Relaxed point defects in OsSbS (P21/c)

Each is one defect in a periodic cell, named by the atoms that it adds and removes. Nearby atoms may have rearranged, and its site needn't be the most stable one. Unless it was free, the lattice is the bulk crystal's, which may come from another functional.

S in place of one Sb atom (Os64S65Sb63, charge +1), relaxed in r2SCAN+rVV10:
192
Lattice="8.5231 12.2963 -5.7751 -8.5231 12.2963 5.7751 16.3718 0 5.8422" pbc="T T T"
Os 9.675 12.424 -4.024
S 11.82 11.482 -3.911
Sb 8.599 10.023 -3.626
Sb 6.146 8.42 -2.144
Sb 6.138 14.57 -2.128
Sb 12.377 14.57 -2.12
S 2.914 6.944 -1.833
S 2.921 13.107 -1.84
S 9.151 13.114 -1.834
S 15.381 13.11 -1.807
S 2.916 19.262 -1.84
Os 5.072 6.061 -1.737
Os 5.076 12.211 -1.735
Os 11.305 12.22 -1.722
Os 17.537 12.219 -1.703
Os 5.068 18.368 -1.73
Os 8.51 15.331 -1.227
Os 2.269 2.987 -1.127
Os 2.277 9.118 -1.134
Os 8.513 9.146 -1.132
Os 14.738 9.142 -1.11
Os 2.284 15.284 -1.138
Os 14.741 15.288 -1.109
Os 2.283 21.441 -1.14
S 4.431 3.885 -1.035
S 4.431 10.024 -1.031
S 10.668 10.039 -1.022
S 16.893 10.039 -1.007
S 4.434 16.184 -1.032
S 10.681 16.19 -1.041
Sb 1.193 5.327 -0.731
Sb 7.44 5.347 -0.725
Sb 1.213 11.484 -0.736
Sb 7.437 11.496 -0.731
Sb 13.672 11.497 -0.704
Sb 19.898 11.5 -0.682
Sb 1.214 17.642 -0.736
Sb 7.429 17.657 -0.733
Sb 4.994 6.935 0.749
Sb 11.222 6.948 0.77
Sb 4.988 13.087 0.756
Sb 11.226 13.097 0.766
Sb 17.461 13.1 0.79
Sb 23.684 13.11 0.804
Sb 4.993 19.245 0.761
Sb 11.224 19.245 0.771
S 1.813 2.228 1.029
S 8.007 14.565 1.003
S 1.759 8.332 1.064
S 7.997 8.409 1.066
S 14.226 8.408 1.084
S 1.767 14.545 1.058
S 14.228 14.556 1.087
S 20.512 14.57 1.121
Os 10.15 15.459 1.131
S 1.774 20.704 1.054
S 8 20.701 1.073
Os 3.911 3.148 1.167
Os 3.917 9.274 1.166
Os 10.151 9.305 1.171
Os 16.381 9.305 1.188
Os 3.921 15.446 1.16
Os 16.384 15.451 1.191
Os 3.925 21.604 1.16
Os 1.074 6.115 1.791
Os 7.359 6.226 1.767
Os 13.588 6.228 1.787
Os 1.134 12.359 1.755
Os 7.364 12.381 1.75
Os 13.59 12.378 1.785
Os 19.831 12.384 1.809
Os 1.136 18.525 1.754
Os 7.359 18.521 1.765
Os 13.586 18.525 1.784
S 3.282 5.316 1.869
S 9.517 5.333 1.873
S 15.742 5.334 1.883
S 3.286 11.464 1.86
S 9.519 11.485 1.865
S 15.745 11.484 1.891
S 21.982 11.486 1.912
S 3.288 17.627 1.859
S 9.514 17.633 1.86
S 15.743 17.629 1.892
S 0.042 3.901 2.227
Sb 6.299 3.866 2.177
Sb 12.521 3.874 2.195
Sb 0.065 9.996 2.158
Sb 6.286 10.023 2.171
Sb 12.519 10.02 2.189
Sb 18.743 10.023 2.216
Sb 0.066 16.166 2.158
Sb 6.288 16.168 2.157
Sb 12.515 16.169 2.187
Sb 18.75 16.167 2.216
Sb 6.296 22.316 2.174
Sb -2.383 8.425 3.637
Sb -2.376 14.571 3.63
Sb 10.069 14.575 3.646
Sb 10.09 2.28 3.674
Sb 3.845 8.419 3.659
Sb 10.072 8.425 3.663
Sb 16.291 8.422 3.677
Sb 3.846 14.567 3.65
Sb 16.295 14.568 3.683
Sb 3.849 20.721 3.652
Sb 10.075 20.721 3.667
Sb 16.294 20.719 3.68
S -5.598 13.109 3.922
S 0.625 13.107 3.95
S 0.624 19.259 3.95
S 0.617 6.95 3.964
S 6.852 6.964 3.964
S 13.073 6.965 3.98
Os -3.446 12.216 4.037
S 6.85 13.113 3.952
S 13.073 13.11 3.98
S 6.851 19.259 3.964
S 13.072 19.259 3.982
Os 2.772 6.055 4.053
Os 9.006 6.067 4.068
Os 15.227 6.066 4.082
Os 2.777 12.21 4.054
Os 9.003 12.22 4.056
Os 15.226 12.212 4.087
Os 2.779 18.365 4.054
Os 9.005 18.363 4.062
Os 15.226 18.364 4.086
Os -0.014 9.134 4.649
Os 12.472 3.002 4.708
Os 6.212 9.142 4.662
Os 12.436 9.14 4.682
S -4.085 10.038 4.738
Os -0.012 15.288 4.652
Os 6.214 15.289 4.655
Os 12.431 15.289 4.675
Os 12.438 21.439 4.685
S 8.373 3.889 4.771
S 14.611 3.898 4.79
S 2.14 10.033 4.753
S 8.366 10.039 4.765
S 14.59 10.033 4.787
S 2.143 16.185 4.755
S 8.367 16.185 4.759
S 14.587 16.184 4.783
S 14.591 22.332 4.785
Sb -7.303 11.501 5.032
Sb 5.149 5.351 5.069
Sb 11.375 5.352 5.09
Sb -1.078 11.495 5.053
Sb 5.144 11.498 5.068
Sb 11.366 11.497 5.08
Sb 5.144 17.645 5.067
Sb 11.366 17.647 5.085
Sb -3.512 13.09 6.528
Sb 2.702 13.092 6.546
Sb 8.925 6.946 6.561
Sb 15.13 6.926 6.584
Sb 8.924 13.094 6.552
Sb 15.145 13.091 6.578
Sb 8.925 19.244 6.558
Sb 15.144 19.241 6.578
S -0.517 14.554 6.848
S 5.701 8.409 6.86
S 11.922 8.405 6.877
Os 1.631 9.301 6.948
S 5.702 14.557 6.856
S 11.922 14.554 6.873
S 11.925 20.705 6.883
Os 14.154 3.189 7.042
Os 7.855 9.303 6.963
Os 14.078 9.295 6.984
Os 1.637 15.45 6.953
Os 7.857 15.45 6.957
Os 14.074 15.45 6.98
Os 14.082 21.603 6.983
Os -1.155 12.376 7.546
Os 11.289 6.224 7.583
Os 5.067 12.38 7.564
Os 11.286 12.376 7.575
Os 11.283 18.522 7.583
S 13.445 5.344 7.708
S 0.998 11.48 7.652
S 7.219 11.481 7.665
S 13.439 11.476 7.682
S 13.438 17.627 7.683
Sb 3.995 10.024 7.967
Sb 10.218 10.019 7.98
Sb 10.216 16.166 7.978
Sb 7.769 14.568 9.452
S 4.559 13.114 9.764
Os 6.707 12.216 9.864

One Os vacancy (Os63S64Sb64, charge -3, atomic moments summing to 0.8 μB), loosely relaxed in r2SCAN+rVV10:
191
Lattice="8.5231 12.2963 -5.7751 -8.5231 12.2963 5.7751 16.3718 0 5.8422" pbc="T T T"
Sb 7.355 13.07 -4.921
S 11.746 11.51 -3.962
Sb 8.584 10.106 -3.701
Sb 6.169 8.441 -2.154
Sb 6.167 14.564 -2.149
Sb 12.36 14.553 -2.133
S 9.139 13.096 -1.884
S 2.934 6.969 -1.842
S 2.923 13.11 -1.831
S 15.377 13.111 -1.801
S 2.931 19.249 -1.838
Os 5.09 6.078 -1.743
Os 5.073 12.215 -1.734
Os 17.533 12.218 -1.704
Os 5.084 18.358 -1.737
Os 11.354 12.211 -1.648
Os 2.304 3.023 -1.153
Os 2.292 9.143 -1.136
Os 14.745 9.137 -1.101
Os 8.519 9.155 -1.144
Os 2.286 15.288 -1.136
Os 8.507 15.309 -1.104
Os 14.733 15.293 -1.109
Os 2.304 21.429 -1.138
S 4.452 3.902 -1.041
S 4.453 10.044 -1.036
S 16.891 10.037 -1.001
S 10.676 10.054 -1.026
S 4.448 16.176 -1.039
S 10.66 16.181 -1.019
Sb 7.502 11.554 -0.76
Sb 1.224 5.358 -0.738
Sb 7.45 5.36 -0.725
Sb 1.224 11.498 -0.729
Sb 13.671 11.494 -0.711
Sb 19.892 11.503 -0.68
Sb 1.221 17.644 -0.741
Sb 7.442 17.641 -0.717
Sb 5.004 6.954 0.749
Sb 11.226 6.952 0.767
Sb 5.014 13.094 0.75
Sb 11.219 13.095 0.765
Sb 17.439 13.098 0.786
Sb 5.004 19.243 0.754
Sb 11.225 19.243 0.774
S 1.767 2.27 1.003
S 8.001 8.414 1.048
S 1.78 8.408 1.059
S 14.224 8.408 1.092
S 1.779 14.553 1.061
S 8.004 14.561 1.076
S 14.219 14.553 1.085
S 20.444 14.552 1.112
S 1.767 20.692 1.051
S 7.998 20.708 1.079
Os 3.928 3.17 1.151
Os 3.934 9.309 1.162
Os 10.154 9.301 1.177
Os 16.379 9.3 1.2
Os 3.934 15.446 1.162
Os 10.159 15.456 1.19
Os 16.375 15.455 1.194
Os 3.945 21.583 1.152
Os 1.143 6.235 1.756
Os 7.364 6.229 1.768
Os 13.586 6.227 1.791
Os 1.142 12.376 1.765
Os 7.366 12.381 1.778
Os 13.596 12.379 1.799
Os 19.776 12.373 1.82
Os 1.144 18.512 1.751
Os 7.364 18.527 1.776
Os 13.59 18.528 1.787
S 3.295 5.338 1.857
S 9.519 5.334 1.875
S 15.741 5.327 1.901
S 3.3 11.486 1.866
S 9.52 11.485 1.884
S 15.739 11.481 1.893
S 21.927 11.495 1.89
S 3.298 17.624 1.858
S 9.517 17.633 1.877
S 15.743 17.633 1.892
Sb 0.092 3.841 2.139
Sb 6.288 3.872 2.172
Sb 12.52 3.868 2.199
Sb 0.072 10.021 2.164
Sb 6.304 10.027 2.167
Sb 12.516 10.028 2.188
Sb 18.735 10.018 2.215
Sb 0.069 16.168 2.164
Sb 6.299 16.167 2.179
Sb 12.52 16.171 2.192
Sb 18.743 16.167 2.209
Sb 6.277 22.325 2.183
Sb -2.372 8.422 3.635
Sb -2.377 14.572 3.642
Sb 3.844 20.737 3.647
Sb 10.081 2.273 3.669
Sb 3.855 8.423 3.65
Sb 10.075 8.425 3.664
Sb 16.298 8.421 3.691
Sb 3.853 14.57 3.654
Sb 10.077 14.567 3.669
Sb 16.298 14.573 3.684
Sb 10.072 20.721 3.671
Sb 16.304 20.73 3.696
S -5.602 13.098 3.935
S 0.632 19.275 3.939
S 0.626 6.962 3.951
S 6.853 6.964 3.966
S 13.074 6.962 3.987
Os -3.439 12.216 4.037
S 0.628 13.11 3.961
S 6.85 13.11 3.968
S 13.076 13.111 3.984
S 6.846 19.256 3.968
S 13.076 19.263 3.985
Os 2.782 6.072 4.057
Os 9.006 6.069 4.071
Os 15.228 6.067 4.093
Os 2.785 12.216 4.065
Os 9.003 12.214 4.085
Os 15.236 12.216 4.098
Os 2.784 18.365 4.052
Os 9.004 18.363 4.077
Os 15.229 18.367 4.089
Os 12.437 2.988 4.683
Os -0.009 9.143 4.654
Os 6.216 9.143 4.666
Os 12.439 9.143 4.683
S -4.075 10.035 4.738
Os -0.009 15.29 4.654
Os 6.213 15.288 4.673
Os 12.442 15.291 4.684
Os 12.43 21.439 4.681
S 8.364 3.887 4.769
S 14.599 3.874 4.797
S 2.146 10.037 4.758
S 8.371 10.036 4.78
S 14.593 10.038 4.79
S 2.144 16.188 4.754
S 8.369 16.181 4.778
S 14.594 16.189 4.79
S 14.602 22.336 4.805
Sb 5.139 5.348 5.07
Sb 11.368 5.344 5.09
Sb -1.087 11.496 5.065
Sb 5.153 11.499 5.084
Sb 11.369 11.498 5.089
Sb 5.144 17.644 5.075
Sb 11.368 17.647 5.086
Sb -7.241 11.48 5.215
Sb 8.929 6.95 6.565
Sb 15.146 6.94 6.588
Sb -3.58 13.05 6.556
Sb 2.709 13.092 6.562
Sb 8.927 13.093 6.574
Sb 15.151 13.093 6.586
Sb 8.921 19.239 6.566
Sb 15.153 19.251 6.582
S -0.529 14.552 6.849
S 5.706 8.412 6.865
S 11.922 8.414 6.884
S 5.705 14.552 6.875
S 11.929 14.554 6.878
S 11.915 20.702 6.885
Os 14.063 3.143 6.972
Os 1.635 9.304 6.953
Os 7.861 9.303 6.974
Os 14.084 9.301 6.984
Os 7.855 15.448 6.974
Os 14.082 15.45 6.986
Os 1.632 15.45 6.951
Os 14.055 21.588 6.979
Os -1.16 12.379 7.549
Os 11.288 6.229 7.579
Os 5.074 12.375 7.572
Os 11.3 12.38 7.575
Os 11.284 18.524 7.578
S 13.443 5.332 7.687
S 0.99 11.482 7.65
S 7.239 11.483 7.707
S 13.447 11.479 7.686
S 13.442 17.632 7.681
Sb 3.998 10.026 7.976
Sb 10.213 10.038 8.012
Sb 10.221 16.167 7.977
Sb 7.791 14.553 9.475
S 4.59 13.1 9.8
Os 6.73 12.206 9.894
